Relaxed structures from a DFT study of the gas-phase ligand exchange Ni(CH2CHCH2)2 + SiH2Cl2 → Ni(CH2CHCH2)Cl + SiH2ClCH2CHCH2

They can include metastable forms and fragments. Learned potentials proposed many of the starting structures.

The products' complex (6 C, 2 Cl, 12 H, 1 Ni and 1 Si atoms, singlet), relaxed in ωB97X-D3(BJ):
22
pbc="F F F"
Ni -0.508 -0.665 -0.38
C 0.618 2.133 -0.368
H -0.101 2.597 -1.057
H 1.504 2.784 -0.29
C 1.045 0.79 -0.885
H 1.922 0.347 -0.398
C 0.545 0.184 -2.004
H -0.225 0.677 -2.604
H 1.042 -0.689 -2.434
C -1.55 -2.027 0.673
H -2.245 -1.692 1.445
H -1.995 -2.549 -0.182
C -0.182 -2.152 0.946
H 0.208 -1.835 1.92
C 0.69 -2.249 -0.157
H 1.769 -2.147 -0.01
H 0.386 -2.837 -1.033
Cl -2.214 0.697 -0.488
Si -0.182 2.072 1.338
H -0.314 0.708 1.884
H -1.406 2.881 1.452
Cl 1.195 2.969 2.631

An intermediate (6 C, 2 Cl, 12 H, 1 Ni and 1 Si atoms, singlet), relaxed in ωB97X-D3(BJ):
22
pbc="F F F"
Ni 0.309 -0.078 0.208
C 0.472 1.039 -1.467
H 0.568 0.287 -2.257
H -0.259 1.833 -1.639
C 1.566 1.259 -0.601
H 1.635 2.185 -0.02
C 2.298 0.127 -0.217
H 2.444 -0.696 -0.924
H 2.984 0.174 0.63
C -0.044 -2.43 -0.352
H 0.494 -3.017 -1.101
H 0.123 -2.673 0.7
C -0.975 -1.516 -0.732
H -1.147 -1.354 -1.802
C -1.642 -0.595 0.209
H -2.452 -0.014 -0.243
H -1.935 -1.07 1.151
Cl 0.597 -0.517 2.375
Si -0.99 1.294 1.436
H 0.022 2.243 1.946
H -1.956 0.892 2.468
Cl -2.112 2.628 0.232
